Relaxed structures from a DFT study of Mo at the Σ7 (0001) twist grain boundary in hcp Ru

They can include metastable forms and reference structures, such as a clean host or a free molecule. Learned potentials proposed many of the starting structures, and made any amorphous part.

A slab (MoRu251), relaxed in r2SCAN with the first 42 atoms held:
252
Lattice="12.3917 0 0 -6.1959 10.7316 0 0 0 36.44" pbc="T T F"
Ru -0.404 1.616 17.037
Ru 4.999 2.562 17.022
Ru 7.678 3.186 17.038
Ru 5.791 5.193 17.037
Ru -1.197 6.139 17.022
Ru 1.482 6.764 17.038
Ru -0.404 8.771 17.037
Ru 4.999 9.717 17.022
Ru -4.714 10.341 17.038
Ru 4.094 0.047 17.108
Ru 6.776 0.592 17.065
Ru 9.41 1.075 17.054
Ru 2.312 2.092 17.068
Ru 10.29 3.625 17.108
Ru 0.58 4.17 17.065
Ru 3.214 4.652 17.054
Ru 8.508 5.67 17.068
Ru 4.094 7.202 17.108
Ru 6.776 7.747 17.065
Ru -2.982 8.229 17.054
Ru 2.312 9.247 17.068
Ru 2.089 3.521 19.33
Ru 8.285 7.098 19.33
Ru 2.089 10.676 19.33
Ru 5.636 0.456 19.384
Ru 2.968 0.955 19.371
Ru 0.403 1.478 19.4
Ru 10.098 1.994 19.373
Ru 7.394 2.418 19.402
Ru 4.719 3.048 19.416
Ru -0.56 4.034 19.384
Ru 9.164 4.532 19.371
Ru 6.599 5.055 19.4
Ru 3.901 5.571 19.373
Ru 1.198 5.995 19.402
Ru -1.477 6.625 19.416
Ru 5.636 7.611 19.384
Ru 2.968 8.11 19.371
Ru 0.403 8.633 19.4
Ru -2.294 9.148 19.373
Ru -4.998 9.573 19.402
Ru 4.719 10.202 19.416
Ru 8.22 0.071 6.496
Ru 10.874 0.581 6.499
Ru 1.139 1.096 6.498
Ru 3.794 1.606 6.497
Ru 6.451 2.115 6.499
Ru 9.104 2.626 6.497
Ru -0.629 3.137 6.497
Ru 2.024 3.648 6.496
Ru 4.678 4.158 6.499
Ru 7.335 4.673 6.498
Ru -2.402 5.183 6.497
Ru 0.255 5.692 6.499
Ru 2.908 6.203 6.497
Ru 5.567 6.714 6.497
Ru -4.172 7.226 6.495
Ru -1.518 7.736 6.499
Ru 1.139 8.25 6.498
Ru 3.794 8.76 6.497
Ru 6.451 9.269 6.499
Ru -3.288 9.78 6.497
Ru -0.629 10.291 6.497
Ru 4.091 0.071 8.544
Ru 6.745 0.583 8.542
Ru 9.402 1.095 8.542
Ru -0.335 1.605 8.541
Ru 2.321 2.115 8.543
Ru 4.976 2.627 8.54
Ru 7.632 3.138 8.541
Ru -2.105 3.648 8.544
Ru 0.55 4.16 8.542
Ru 3.206 4.672 8.542
Ru 5.861 5.182 8.541
Ru 8.517 5.692 8.543
Ru -1.22 6.204 8.54
Ru 1.436 6.715 8.541
Ru 4.091 7.225 8.544
Ru 6.745 7.737 8.542
Ru -2.99 8.249 8.542
Ru -0.335 8.759 8.541
Ru 2.321 9.269 8.543
Ru 4.976 9.781 8.54
Ru -4.76 10.292 8.541
Ru 8.221 0.069 10.669
Ru 10.876 0.582 10.683
Ru 1.141 1.091 10.68
Ru 3.795 1.602 10.676
Ru 6.451 2.113 10.682
Ru 9.108 2.624 10.676
Ru -0.631 3.137 10.675
Ru 2.025 3.647 10.669
Ru 4.681 4.159 10.683
Ru 7.337 4.668 10.68
Ru -2.401 5.179 10.676
Ru 0.255 5.69 10.682
Ru 2.912 6.202 10.676
Ru 5.565 6.714 10.675
Ru -4.17 7.224 10.669
Ru -1.515 7.736 10.683
Ru 1.141 8.245 10.68
Ru 3.795 8.756 10.676
Ru 6.451 9.267 10.682
Ru -3.284 9.779 10.677
Ru -0.631 10.291 10.675
Ru 4.094 0.066 12.844
Ru 6.75 0.579 12.832
Ru 9.401 1.09 12.834
Ru -0.34 1.602 12.83
Ru 2.324 2.111 12.833
Ru 4.982 2.618 12.828
Ru 7.635 3.142 12.83
Ru -2.102 3.644 12.844
Ru 0.554 4.156 12.832
Ru 3.205 4.668 12.834
Ru 5.856 5.179 12.83
Ru 8.52 5.688 12.834
Ru -1.214 6.195 12.828
Ru 1.44 6.719 12.83
Ru 4.094 7.221 12.844
Ru 6.75 7.733 12.832
Ru -2.991 8.245 12.834
Ru -0.34 8.756 12.83
Ru 2.324 9.266 12.834
Ru 4.982 9.772 12.828
Ru -4.756 10.296 12.83
Ru 8.223 0.06 14.924
Ru 2.027 3.638 14.924
Ru 8.223 7.215 14.924
Ru 10.869 0.563 14.965
Ru 1.133 1.105 14.96
Ru 3.791 1.589 14.959
Ru 6.475 2.108 14.96
Ru 9.115 2.619 14.967
Ru -0.624 3.143 14.96
Ru 4.673 4.14 14.964
Ru 7.329 4.682 14.96
Ru -2.405 5.167 14.959
Ru 0.279 5.685 14.96
Ru 2.919 6.196 14.967
Ru 5.572 6.72 14.96
Ru -1.522 7.718 14.965
Ru 1.133 8.26 14.96
Ru 3.791 8.744 14.959
Ru 6.475 9.262 14.96
Ru -3.277 9.773 14.967
Ru -0.623 10.297 14.96
Ru 1.524 0.429 21.481
Ru 11.258 0.976 21.477
Ru 8.606 1.466 21.478
Ru 5.923 1.976 21.472
Ru 3.272 2.491 21.482
Ru 0.632 3.007 21.474
Ru 10.358 3.514 21.512
Ru 7.72 4.006 21.478
Ru 5.064 4.554 21.48
Ru 2.409 5.041 21.481
Ru -0.274 5.554 21.476
Ru -2.924 6.066 21.479
Ru 6.826 6.584 21.471
Ru 4.165 7.093 21.513
Ru 1.524 7.585 21.477
Ru -1.133 8.131 21.478
Ru -3.786 8.62 21.478
Ru 5.922 9.131 21.473
Ru 3.273 9.644 21.479
Ru 0.63 10.161 21.471
Ru -2.031 10.667 21.513
Ru 5.645 0.441 23.603
Ru 2.988 0.954 23.598
Ru 0.344 1.46 23.602
Ru 10.071 1.979 23.605
Ru 7.414 2.481 23.609
Ru 4.761 3.009 23.604
Ru 2.105 3.512 23.611
Ru -0.552 4.022 23.597
Ru 9.185 4.534 23.605
Ru 6.539 5.041 23.609
Ru 3.879 5.555 23.599
Ru 1.213 6.06 23.602
Ru -1.438 6.583 23.611
Ru -4.091 7.089 23.596
Ru 5.646 7.598 23.605
Ru 2.991 8.112 23.603
Ru 0.343 8.62 23.609
Ru -2.319 9.132 23.607
Ru -4.979 9.635 23.609
Ru 4.757 10.158 23.611
Ru 2.104 10.667 23.595
Ru 1.517 0.45 25.76
Ru 11.251 0.955 25.759
Ru 8.601 1.464 25.764
Ru 5.941 1.975 25.758
Ru 3.292 2.48 25.759
Ru 0.62 2.995 25.757
Ru -2.026 3.51 25.771
Ru 7.709 4.02 25.76
Ru 5.049 4.53 25.759
Ru 2.402 5.052 25.759
Ru -0.25 5.548 25.758
Ru -2.912 6.064 25.764
Ru 6.826 6.577 25.763
Ru 4.172 7.086 25.771
Ru 1.516 7.598 25.76
Ru -1.139 8.108 25.758
Ru -3.794 8.618 25.765
Ru 5.941 9.132 25.757
Ru 3.281 9.637 25.764
Ru 0.629 10.158 25.763
Ru -2.026 10.663 25.771
Ru 5.649 0.439 27.898
Ru 2.991 0.943 27.901
Ru 0.337 1.452 27.903
Ru 10.071 1.974 27.898
Ru 7.424 2.481 27.9
Ru 4.773 3.002 27.903
Mo 2.107 3.508 27.927
Ru -0.556 4.024 27.901
Ru 9.182 4.532 27.896
Ru 6.533 5.039 27.895
Ru 3.886 5.555 27.901
Ru 1.212 6.069 27.903
Ru -1.431 6.574 27.896
Ru -4.089 7.084 27.89
Ru 5.654 7.599 27.897
Ru 2.994 8.109 27.897
Ru 0.337 8.626 27.9
Ru -2.317 9.122 27.896
Ru -4.975 9.641 27.895
Ru 4.756 10.147 27.9
Ru 2.107 10.662 27.894
Ru 1.52 0.436 29.946
Ru 11.248 0.944 29.941
Ru 8.605 1.464 29.947
Ru 5.952 1.974 29.941
Ru 10.355 3.517 29.944
Ru 7.71 4.016 29.942
Ru 5.06 4.535 29.945
Ru -0.26 5.551 29.945
Ru -2.908 6.064 29.942
Ru 6.828 6.572 29.942
Ru 4.187 7.09 29.944
Ru 1.513 7.604 29.942
Ru -1.134 8.105 29.941
Ru -3.796 8.618 29.942
Ru 5.942 9.133 29.941
Ru 3.283 9.635 29.946
Ru 0.629 10.157 29.947
Ru -2.027 10.645 29.944
Ru 3.296 2.48 29.957
Ru 0.623 2.991 29.957
Ru 2.403 5.052 29.956

A slab (MoRu251), relaxed in r2SCAN with the first 42 atoms held:
252
Lattice="12.3917 0 0 -6.1959 10.7316 0 0 0 36.44" pbc="T T F"
Ru -0.404 1.616 17.037
Ru 4.999 2.562 17.022
Ru 7.678 3.186 17.038
Ru 5.791 5.193 17.037
Ru -1.197 6.139 17.022
Ru 1.482 6.764 17.038
Ru -0.404 8.771 17.037
Ru 4.999 9.717 17.022
Ru -4.714 10.341 17.038
Ru 4.094 0.047 17.108
Ru 6.776 0.592 17.065
Ru 9.41 1.075 17.054
Ru 2.312 2.092 17.068
Ru 10.29 3.625 17.108
Ru 0.58 4.17 17.065
Ru 3.214 4.652 17.054
Ru 8.508 5.67 17.068
Ru 4.094 7.202 17.108
Ru 6.776 7.747 17.065
Ru -2.982 8.229 17.054
Ru 2.312 9.247 17.068
Ru 2.089 3.521 19.33
Ru 8.285 7.098 19.33
Ru 2.089 10.676 19.33
Ru 5.636 0.456 19.384
Ru 2.968 0.955 19.371
Ru 0.403 1.478 19.4
Ru 10.098 1.994 19.373
Ru 7.394 2.418 19.402
Ru 4.719 3.048 19.416
Ru -0.56 4.034 19.384
Ru 9.164 4.532 19.371
Ru 6.599 5.055 19.4
Ru 3.901 5.571 19.373
Ru 1.198 5.995 19.402
Ru -1.477 6.625 19.416
Ru 5.636 7.611 19.384
Ru 2.968 8.11 19.371
Ru 0.403 8.633 19.4
Ru -2.294 9.148 19.373
Ru -4.998 9.573 19.402
Ru 4.719 10.202 19.416
Ru 8.223 0.065 6.499
Ru 10.877 0.575 6.502
Ru 1.142 1.089 6.501
Ru 3.797 1.6 6.5
Ru 6.454 2.108 6.502
Ru 9.107 2.619 6.5
Ru -0.626 3.131 6.5
Ru 2.027 3.642 6.499
Ru 4.681 4.152 6.502
Ru 7.338 4.667 6.501
Ru -2.399 5.177 6.5
Ru 0.259 5.686 6.502
Ru 2.911 6.197 6.5
Ru 5.57 6.708 6.5
Ru -4.169 7.219 6.499
Ru -1.515 7.73 6.502
Ru 1.142 8.244 6.501
Ru 3.797 8.754 6.5
Ru 6.454 9.263 6.502
Ru -3.285 9.774 6.5
Ru -0.626 10.285 6.5
Ru 4.093 0.066 8.547
Ru 6.748 0.577 8.545
Ru 9.405 1.089 8.545
Ru -0.332 1.599 8.544
Ru 2.324 2.11 8.546
Ru 4.978 2.621 8.543
Ru 7.634 3.132 8.543
Ru -2.102 3.643 8.547
Ru 0.552 4.154 8.545
Ru 3.209 4.666 8.545
Ru 5.864 5.176 8.544
Ru 8.52 5.687 8.546
Ru -1.217 6.199 8.543
Ru 1.439 6.709 8.544
Ru 4.093 7.22 8.547
Ru 6.748 7.732 8.545
Ru -2.987 8.243 8.545
Ru -0.332 8.753 8.544
Ru 2.324 9.264 8.546
Ru 4.978 9.776 8.543
Ru -4.757 10.287 8.544
Ru 8.224 0.065 10.672
Ru 10.879 0.577 10.685
Ru 1.144 1.087 10.683
Ru 3.797 1.597 10.678
Ru 6.453 2.108 10.684
Ru 9.11 2.62 10.679
Ru -0.628 3.132 10.678
Ru 2.028 3.642 10.672
Ru 4.683 4.154 10.685
Ru 7.34 4.664 10.683
Ru -2.399 5.174 10.678
Ru 0.257 5.686 10.684
Ru 2.914 6.197 10.679
Ru 5.568 6.709 10.678
Ru -4.168 7.219 10.672
Ru -1.513 7.731 10.685
Ru 1.144 8.241 10.683
Ru 3.797 8.752 10.678
Ru 6.453 9.263 10.684
Ru -3.282 9.774 10.679
Ru -0.628 10.287 10.678
Ru 4.096 0.063 12.845
Ru 6.751 0.576 12.834
Ru 9.403 1.087 12.836
Ru -0.338 1.599 12.832
Ru 2.326 2.108 12.835
Ru 4.983 2.615 12.83
Ru 7.637 3.139 12.832
Ru -2.1 3.641 12.845
Ru 0.555 4.153 12.834
Ru 3.207 4.664 12.836
Ru 5.858 5.176 12.832
Ru 8.521 5.685 12.835
Ru -1.212 6.192 12.83
Ru 1.441 6.716 12.832
Ru 4.096 7.218 12.845
Ru 6.751 7.73 12.834
Ru -2.989 8.242 12.836
Ru -0.338 8.753 12.832
Ru 2.326 9.263 12.835
Ru 4.983 9.769 12.83
Ru -4.755 10.293 12.832
Ru 8.224 0.059 14.925
Ru 2.028 3.636 14.925
Ru 8.224 7.213 14.925
Ru 10.87 0.562 14.966
Ru 1.134 1.104 14.961
Ru 3.792 1.588 14.96
Ru 6.475 2.106 14.961
Ru 9.116 2.618 14.968
Ru -0.623 3.141 14.961
Ru 4.674 4.139 14.965
Ru 7.33 4.681 14.961
Ru -2.404 5.165 14.96
Ru 0.28 5.684 14.961
Ru 2.92 6.195 14.968
Ru 5.573 6.718 14.961
Ru -1.522 7.716 14.966
Ru 1.134 8.258 14.961
Ru 3.792 8.742 14.96
Ru 6.476 9.261 14.961
Ru -3.276 9.772 14.968
Ru -0.623 10.296 14.961
Ru 1.524 0.43 21.477
Ru 11.259 0.977 21.478
Ru 8.605 1.467 21.479
Ru 5.921 1.978 21.472
Ru 3.272 2.49 21.478
Ru 0.63 3.008 21.471
Ru 10.359 3.515 21.518
Ru 7.718 4.007 21.479
Ru 5.063 4.555 21.477
Ru 2.409 5.044 21.477
Ru -0.274 5.556 21.473
Ru -2.924 6.068 21.479
Ru 6.826 6.585 21.469
Ru 4.163 7.093 21.514
Ru 1.524 7.584 21.477
Ru -1.133 8.132 21.477
Ru -3.786 8.622 21.477
Ru 5.921 9.133 21.472
Ru 3.272 9.645 21.477
Ru 0.629 10.163 21.47
Ru -2.033 10.67 21.513
Ru 5.642 0.445 23.604
Ru 2.99 0.959 23.604
Ru 0.341 1.467 23.606
Ru 10.071 1.981 23.604
Ru 7.412 2.485 23.606
Ru 4.756 3.008 23.609
Ru 2.104 3.514 23.593
Ru -0.552 4.023 23.601
Ru 9.184 4.537 23.602
Ru 6.536 5.044 23.607
Ru 3.874 5.558 23.604
Ru 1.216 6.063 23.607
Ru -1.44 6.585 23.608
Ru -4.093 7.094 23.593
Ru 5.644 7.599 23.602
Ru 2.989 8.115 23.602
Ru 0.341 8.622 23.607
Ru -2.321 9.137 23.606
Ru -4.98 9.639 23.607
Ru 4.757 10.162 23.608
Ru 2.102 10.669 23.593
Ru 11.253 0.962 25.75
Ru -0.261 5.56 25.748
Ru 1.511 0.45 25.759
Ru 8.592 1.473 25.757
Ru 5.941 1.981 25.756
Ru 3.283 2.49 25.762
Ru 0.626 2.999 25.755
Ru -2.027 3.514 25.774
Ru 7.709 4.02 25.751
Ru 5.051 4.536 25.754
Ru 2.398 5.045 25.76
Ru -2.909 6.069 25.756
Ru 6.825 6.58 25.758
Ru 4.169 7.091 25.766
Ru 1.514 7.605 25.755
Ru -1.143 8.111 25.758
Ru -3.797 8.625 25.763
Ru 5.941 9.133 25.753
Ru 3.282 9.647 25.759
Ru 0.626 10.158 25.761
Ru -2.027 10.668 25.772
Ru 5.647 0.449 27.895
Ru 2.987 0.959 27.894
Ru 0.334 1.471 27.904
Ru 10.071 1.981 27.906
Ru 7.416 2.49 27.905
Ru 4.763 3.002 27.895
Ru 2.106 3.512 27.886
Ru -0.551 4.024 27.906
Ru 9.186 4.534 27.905
Ru 6.529 5.047 27.889
Ru 3.87 5.556 27.887
Ru 1.221 6.068 27.89
Ru -1.437 6.578 27.905
Ru -4.091 7.092 27.886
Ru 5.648 7.598 27.887
Ru 2.991 8.116 27.886
Ru 0.333 8.62 27.894
Ru -2.32 9.132 27.895
Ru -4.979 9.648 27.894
Ru 4.759 10.154 27.89
Ru 2.102 10.667 27.886
Ru 1.512 0.448 29.947
Ru 11.267 0.936 29.946
Ru 8.574 1.455 29.948
Ru 5.94 1.982 29.946
Ru 3.285 2.484 29.941
Ru 0.653 2.992 29.948
Mo -2.026 3.512 29.95
Ru 7.682 4.022 29.946
Ru 5.053 4.544 29.937
Ru 2.396 5.048 29.934
Ru -0.245 5.585 29.945
Ru -2.915 6.096 29.947
Ru 6.826 6.577 29.934
Ru 4.169 7.091 29.936
Ru 1.523 7.599 29.937
Ru -1.14 8.111 29.946
Ru -3.791 8.63 29.941
Ru 5.934 9.129 29.937
Ru 3.286 9.649 29.934
Ru 0.622 10.159 29.942
Ru -2.027 10.668 29.94
